Relaxed surfaces of SSrSc2Sb2Zr2 (I4/mmm)

Miller indices refer to the conventional cell with roughly a = 4.2 Å, c = 21.2 Å. A slab's termination, or an adsorbate's site, needn't be the most stable one. Unless it was free, the lattice is the bulk crystal's, which may come from another functional.

A (001) slab with SSr beyond the crystal's formula (S2Sb2Sc2Sr2Zr2), relaxed in r2SCAN:
10
Lattice="4.23 0 0 0 4.23 0 0 0 26.1925" pbc="T T F"
S 0 0 7.735
Sr 2.115 2.115 7.707
Sc 0 0 10.405
Sb 2.115 2.115 10.92
Zr 2.115 0 13.096
Zr 0 2.115 13.096
Sb 0 0 15.273
Sc 2.115 2.115 15.787
Sr 0 0 18.485
S 2.115 2.115 18.458

A (001) slab with Sb2Sc2Zr2 beyond the crystal's formula (SSb4Sc4SrZr4), relaxed in r2SCAN:
14
Lattice="4.23 0 0 0 4.23 0 0 0 31.6863" pbc="T T F"
Sc 0 0 8.013
Sb 2.115 2.115 8.186
Zr 2.115 0 10.42
Zr 0 2.115 10.42
Sb 0 0 12.625
Sc 2.115 2.115 13.212
Sr 0 0 15.843
S 2.115 2.115 15.843
Sc 2.115 2.115 18.475
Sb 0 0 19.061
Zr 2.115 0 21.266
Zr 0 2.115 21.266
Sb 2.115 2.115 23.5
Sc 0 0 23.673
